Relaxed structures from a DFT study of Ru(EtCp)2 adsorbed on bare Ru(0001)

They can include metastable forms and reference structures, such as a clean host or a free molecule. Learned potentials proposed many of the starting structures, and made any amorphous part.

The free adsorbate (C14H18Ru), relaxed in rev-vdW-DF2:
33
C14H18Ru
Ru 0.26 0.734 -0.047
C -1.222 1.834 1.122
C -1.407 0.424 1.338
C -2.656 -0.374 1.099
C -3.486 0.093 -0.096
C -0.194 -0.074 1.928
C 0.728 1.014 2.069
C 0.09 2.196 1.57
H -1.954 2.514 0.693
H -2.375 -1.432 0.967
H -3.279 -0.335 2.012
H -3.839 1.126 0.038
H -4.372 -0.543 -0.231
H -2.889 0.062 -1.018
H -0.02 -1.106 2.228
H 1.73 0.957 2.488
H 0.523 3.193 1.541
C 2.051 0.506 -1.278
C 1.299 -0.719 -1.314
C 1.778 -2.09 -0.933
C 2.78 -2.112 0.221
C 0.017 -0.409 -1.887
C -0.021 0.99 -2.197
C 1.24 1.556 -1.819
H 3.066 0.619 -0.906
H 0.902 -2.708 -0.679
H 2.237 -2.562 -1.821
H 2.346 -1.647 1.118
H 3.697 -1.56 -0.032
H 3.071 -3.143 0.467
H -0.78 -1.129 -2.066
H -0.854 1.525 -2.645
H 1.532 2.598 -1.929

The free adsorbate (C14H18Ru), relaxed in vdW-DF2:
33
C14H18Ru
Ru 0.264 0.743 -0.049
C -1.252 1.866 1.181
C -1.449 0.454 1.391
C -2.717 -0.338 1.163
C -3.539 0.091 -0.07
C -0.241 -0.054 1.99
C 0.688 1.03 2.143
C 0.061 2.219 1.641
H -1.973 2.549 0.759
H -2.456 -1.397 1.076
H -3.349 -0.25 2.057
H -3.852 1.135 0.004
H -4.439 -0.519 -0.161
H -2.951 -0.019 -0.983
H -0.078 -1.077 2.292
H 1.676 0.965 2.571
H 0.494 3.207 1.624
C 2.095 0.506 -1.34
C 1.351 -0.728 -1.371
C 1.847 -2.106 -0.998
C 2.812 -2.147 0.205
C 0.067 -0.43 -1.955
C 0.02 0.968 -2.275
C 1.276 1.548 -1.893
H 3.101 0.628 -0.973
H 0.982 -2.746 -0.793
H 2.351 -2.544 -1.87
H 2.329 -1.752 1.101
H 3.709 -1.552 0.016
H 3.131 -3.172 0.405
H -0.715 -1.151 -2.138
H -0.806 1.488 -2.734
H 1.561 2.581 -2.014

A slab (C14H18Ru65), relaxed in rev-vdW-DF2 with the first 32 atoms held:
97
Lattice="10.8452 0 0 -5.4226 9.3922 0 0 0 30.159" pbc="T T F"
Ru 0 1.565 5.027
Ru 2.711 1.565 5.027
Ru 5.423 1.565 5.027
Ru 8.134 1.565 5.027
Ru -1.356 3.914 5.027
Ru 1.356 3.914 5.027
Ru 4.066 3.914 5.027
Ru 6.779 3.914 5.027
Ru -2.711 6.262 5.027
Ru 0 6.262 5.027
Ru 2.711 6.262 5.027
Ru 5.423 6.262 5.027
Ru -4.066 8.609 5.027
Ru -1.356 8.609 5.027
Ru 1.356 8.609 5.027
Ru 4.066 8.609 5.027
Ru 1.356 0.783 7.164
Ru 4.066 0.783 7.164
Ru 6.779 0.783 7.164
Ru 9.49 0.783 7.164
Ru 0 3.131 7.164
Ru 2.711 3.131 7.164
Ru 5.423 3.131 7.164
Ru 8.134 3.131 7.164
Ru -1.356 5.479 7.164
Ru 1.356 5.479 7.164
Ru 4.066 5.479 7.164
Ru 6.779 5.479 7.164
Ru -2.711 7.827 7.164
Ru 0 7.827 7.164
Ru 2.711 7.827 7.164
Ru 5.423 7.827 7.164
Ru -0.004 1.568 9.297
Ru 2.716 1.558 9.279
Ru 5.429 1.569 9.278
Ru 8.141 1.558 9.296
Ru -1.339 3.911 9.298
Ru 1.366 3.899 9.296
Ru 4.075 3.905 9.293
Ru 6.78 3.92 9.302
Ru -2.702 6.256 9.299
Ru -0.006 6.265 9.292
Ru 2.722 6.26 9.284
Ru 5.431 6.263 9.3
Ru -4.066 8.612 9.289
Ru -1.348 8.606 9.29
Ru 1.368 8.608 9.287
Ru 4.059 8.603 9.274
Ru 8.097 3.158 11.34
Ru -1.375 5.514 11.346
Ru 1.341 5.498 11.341
Ru 4.112 5.5 11.346
Ru 5.436 7.836 11.342
Ru -0.029 7.861 11.346
Ru 1.357 0.74 11.365
Ru 4.116 0.759 11.363
Ru 6.739 0.776 11.373
Ru 9.5 0.839 11.441
Ru 0.012 3.109 11.419
Ru 5.447 3.138 11.35
Ru 2.732 3.202 11.447
Ru 6.772 5.506 11.352
Ru -2.705 7.813 11.356
Ru 2.725 7.842 11.36
H 2.785 1.54 12.353
H 2.703 9.38 12.436
C -0.953 1.857 13.233
H 1.406 6.014 13.177
C 2.475 3.898 13.363
H 8.509 3.671 13.534
C 1.664 5.051 13.722
C -1.648 2.922 13.959
H 0.466 0.316 14.098
C -0.182 1.176 14.268
Ru 0.527 3.239 14.282
C 2.7 3.199 14.601
H 3.252 2.266 14.7
H 2.053 7.78 15.008
C 1.412 5.083 15.132
H -0.125 6.548 15.286
C -1.376 2.855 15.358
C -0.46 1.761 15.54
C 2.064 3.919 15.668
C 0.766 6.225 15.852
C 1.734 7.411 15.995
H -2.041 4.753 16.058
C -2.023 3.707 16.409
H -0.04 1.435 16.49
H 7.762 3.402 16.485
H 1.253 8.245 16.526
H 2.637 7.119 16.553
H 2.071 3.636 16.72
H 0.419 5.898 16.844
H -0.309 3.892 17.747
C -1.373 3.616 17.788
H -1.441 2.597 18.196
H -1.871 4.291 18.498

A slab (C14H18Ru65), relaxed in vdW-DF2 with the first 32 atoms held:
97
Lattice="11.1785 0 0 -5.5893 9.6809 0 0 0 31.086" pbc="T T F"
Ru 0 1.613 5.181
Ru 2.795 1.613 5.181
Ru 5.589 1.613 5.181
Ru 8.384 1.613 5.181
Ru -1.398 4.034 5.181
Ru 1.398 4.034 5.181
Ru 4.191 4.034 5.181
Ru 6.987 4.034 5.181
Ru -2.795 6.455 5.181
Ru 0 6.455 5.181
Ru 2.795 6.455 5.181
Ru 5.589 6.455 5.181
Ru -4.191 8.874 5.181
Ru -1.398 8.874 5.181
Ru 1.398 8.874 5.181
Ru 4.191 8.874 5.181
Ru 1.398 0.807 7.384
Ru 4.191 0.807 7.384
Ru 6.987 0.807 7.384
Ru 9.782 0.807 7.384
Ru 0 3.227 7.384
Ru 2.795 3.227 7.384
Ru 5.589 3.227 7.384
Ru 8.384 3.227 7.384
Ru -1.398 5.647 7.384
Ru 1.398 5.647 7.384
Ru 4.191 5.647 7.384
Ru 6.987 5.647 7.384
Ru -2.795 8.068 7.384
Ru 0 8.068 7.384
Ru 2.795 8.068 7.384
Ru 5.589 8.068 7.384
Ru -0.009 1.612 9.582
Ru 2.801 1.612 9.574
Ru 5.595 1.616 9.558
Ru 8.392 1.603 9.573
Ru -1.386 4.024 9.585
Ru 1.407 4.015 9.591
Ru 4.199 4.024 9.573
Ru 6.995 4.038 9.584
Ru 2.807 6.447 9.562
Ru -2.783 6.45 9.58
Ru 0.002 6.454 9.576
Ru 5.597 6.456 9.584
Ru -4.189 8.876 9.583
Ru -1.391 8.869 9.571
Ru 1.411 8.873 9.572
Ru 4.187 8.87 9.563
Ru 1.368 0.773 11.729
Ru 4.286 0.755 11.707
Ru 6.934 0.808 11.716
Ru 5.626 3.233 11.689
Ru 8.348 3.262 11.681
Ru -1.404 5.669 11.69
Ru 1.397 5.693 11.664
Ru 4.227 5.671 11.687
Ru 6.986 5.662 11.698
Ru -2.781 8.037 11.698
Ru 2.79 8.034 11.71
Ru -0.022 8.084 11.701
Ru 5.606 8.059 11.689
Ru 9.826 0.847 11.835
Ru 0.018 3.215 11.756
Ru 2.803 3.318 11.823
H 2.893 1.494 12.599
H 2.752 9.656 12.706
C 10.191 1.354 13.843
C 2.508 3.678 13.867
H 1.223 5.561 14.005
H 8.887 3.158 14.271
C 1.683 4.705 14.492
H -5.18 9.409 14.549
C 9.576 2.408 14.639
C -0.185 0.598 14.786
Ru 0.645 2.712 14.848
H 3.522 1.93 14.861
C 2.905 2.81 14.957
C 1.606 4.505 15.904
C -1.256 2.263 16.021
C -0.358 1.138 16.1
C 2.361 3.311 16.184
H 2.062 7.244 16.171
H 0.02 5.809 16.507
H -1.795 4.13 16.918
C 0.991 5.471 16.885
H 0.094 0.751 17.001
C 1.903 6.706 17.108
H 8.262 2.824 17.218
H 2.502 2.878 17.164
C 9.331 3.064 17.161
H 2.88 6.404 17.494
H 0.81 4.972 17.841
H 1.448 7.394 17.825
C -1.204 2.801 18.537
H -0.131 3.001 18.522
H 9.83 1.764 18.848
H -1.656 3.443 19.296
